Relaxed crystal structures

K4Fe3F12 (R-3m), relaxed in HSE06:
{"group": "R-3m", "cell": {"a": 5.778, "c": 28.513}, "sites": [["K", "6c", 0, 0, 0.2876], ["K", "6c", 0, 0, 0.1406], ["Fe", "3a", 0, 0, 0], ["Fe", "6c", 0, 0, 0.4176], ["F", "18h", 0.1734, 0.3468, 0.0405], ["F", "18h", 0.4939, 0.9878, 0.1179]]}

KFeF4 (Cmcm), relaxed in HSE06:
{"group": "Cmcm", "cell": {"a": 3.942, "b": 12.37, "c": 7.679}, "sites": [["K", "4c", 0, 0.2706, 0.25], ["Fe", "4a", 0, 0, 0], ["F", "4b", 0.5, 0, 0], ["F", "4c", 0, 0.036, 0.25], ["F", "8f", 0, 0.1487, 0.951]]}

K2MnPdF6 (P21/c), relaxed in HSE06:
{"group": "P2_1/n", "cell": {"a": 5.983, "b": 5.975, "c": 8.469, "beta": 89.98}, "sites": [["K", "4e", 0.9979, 0.5168, 0.2499], ["Mn", "2a", 0, 0, 0], ["Pd", "2d", 0, 0, 0.5], ["F", "4e", 0.0441, 0.9936, 0.2443], ["F", "4e", 0.7293, 0.7821, 0.0227], ["F", "4e", 0.7826, 0.2712, 0.0227]]}

KCoF4 (Cmcm), relaxed in HSE06:
{"group": "Cmcm", "cell": {"a": 3.948, "b": 11.974, "c": 7.682}, "sites": [["K", "4c", 0, 0.2734, 0.25], ["Co", "4a", 0, 0, 0], ["F", "4b", 0.5, 0, 0], ["F", "4c", 0, 0.0368, 0.25], ["F", "8f", 0, 0.149, 0.9521]]}

KCoF4 (Pmm2), relaxed in HSE06:
{"group": "Pmm2", "cell": {"a": 5.634, "b": 5.682, "c": 8.447}, "sites": [["K", "1b", 0, 0.5, 0.27], ["K", "1b", 0, 0.5, 0.7167], ["K", "1c", 0.5, 0, 0.2865], ["Co", "1a", 0, 0, -0.0083], ["Co", "1d", 0.5, 0.5, -0.0076], ["Co", "1a", 0, 0, 0.505], ["F", "4i", 0.2415, 0.2517, 0.0015], ["F", "1a", 0, 0, 0.2121], ["F", "1a", 0, 0, 0.7764], ["F", "1d", 0.5, 0.5, 0.2061], ["F", "1d", 0.5, 0.5, 0.7855], ["F", "4i", 0.2187, 0.224, 0.4929]]}

KFeF4 (Pmm2), relaxed in HSE06:
{"group": "Pmm2", "cell": {"a": 5.56, "b": 5.736, "c": 8.86}, "sites": [["K", "1b", 0, 0.5, 0.27], ["K", "1b", 0, 0.5, 0.6853], ["K", "1c", 0.5, 0, 0.2836], ["Fe", "1a", 0, 0, -0.0345], ["Fe", "1d", 0.5, 0.5, -0.0403], ["Fe", "1a", 0, 0, 0.518], ["F", "4i", 0.2416, 0.2493, -0.0373], ["F", "1a", 0, 0, 0.1763], ["F", "1a", 0, 0, 0.7401], ["F", "1d", 0.5, 0.5, 0.1688], ["F", "1d", 0.5, 0.5, 0.7568], ["F", "4i", 0.2256, 0.2288, 0.4724]]}

KPd2F6 (R-3), relaxed in HSE06:
{"group": "R-3", "cell": {"a": 5.907, "c": 28.229}, "sites": [["K", "6c", 0, 0, 0.3734], ["Pd", "3a", 0, 0, 0], ["Pd", "6c", 0, 0, 0.2454], ["Pd", "3b", 0, 0, 0.5], ["F", "18f", 0.3473, 0.2143, 0.0416], ["F", "18f", 0.5455, 0.586, 0.1266]]}

KCo2F6 (F-43m), relaxed in HSE06:
{"group": "F-43m", "cell": {"a": 7.934}, "sites": [["K", "4c", 0.25, 0.25, 0.25], ["Co", "4a", 0, 0, 0], ["Co", "4b", 0.5, 0.5, 0.5], ["F", "24f", 0.2581, 0, 0]]}

KNi2F6 (I-4m2), relaxed in HSE06:
{"group": "I-4m2", "cell": {"a": 5.49, "c": 7.89}, "sites": [["K", "2c", 0, 0.5, 0.25], ["Ni", "2a", 0, 0, 0], ["Ni", "2b", 0, 0, 0.5], ["F", "4e", 0, 0, 0.249], ["F", "8g", 0.2624, 0.2624, 0]]}

KCoF4 (R3m), relaxed in HSE06:
{"group": "R3m", "cell": {"a": 5.655, "c": 27.684}, "sites": [["K", "3a", 0, 0, 0.287], ["K", "3a", 0, 0, 0.13], ["K", "3a", 0, 0, 0.854], ["Co", "3a", 0, 0, -0.0017], ["Co", "3a", 0, 0, 0.4131], ["Co", "3a", 0, 0, 0.5807], ["F", "9b", 0.1647, 0.3294, 0.034], ["F", "9b", 0.8375, 0.675, 0.9568], ["F", "9b", 0.4933, 0.9866, 0.1127], ["F", "9b", 0.5056, 0.0112, 0.8805]]}

K4MnPd3F12 (P-1), relaxed in HSE06:
{"group": "P-1", "cell": {"a": 6, "b": 6.029, "c": 8.525, "alpha": 90.48, "beta": 89.96, "gamma": 90.08}, "sites": [["K", "2i", 0.9914, 0.5328, 0.2475], ["K", "2i", 0.5026, 0.0319, 0.2471], ["Mn", "1a", 0, 0, 0], ["Pd", "1b", 0, 0, 0.5], ["Pd", "1e", 0.5, 0.5, 0], ["Pd", "1h", 0.5, 0.5, 0.5], ["F", "2i", 0.0562, 0.9905, 0.2464], ["F", "2i", 0.7237, 0.783, 0.0316], ["F", "2i", 0.7827, 0.2758, 0.029], ["F", "2i", 0.4306, 0.4813, 0.2499], ["F", "2i", 0.7975, 0.2966, 0.4683], ["F", "2i", 0.7024, 0.7965, 0.4646]]}

K2MnPdF6 (Fm-3m), relaxed in HSE06:
{"group": "Fm-3m", "cell": {"a": 8.493}, "sites": [["K", "8c", 0.25, 0.25, 0.25], ["Mn", "4a", 0, 0, 0], ["Pd", "4b", 0.5, 0.5, 0.5], ["F", "24e", 0.2443, 0, 0]]}
